Relaxed crystal structures

AgAuO2 (C2/m), relaxed in r2SCAN+rVV10:
{"group": "C2/m", "cell": {"a": 6.491, "b": 3.039, "c": 6.303, "beta": 115.98}, "sites": [["Au", "2a", 0, 0, 0], ["Ag", "2d", 0, 0.5, 0.5], ["O", "4i", 0.6257, 0, 0.2331]]}
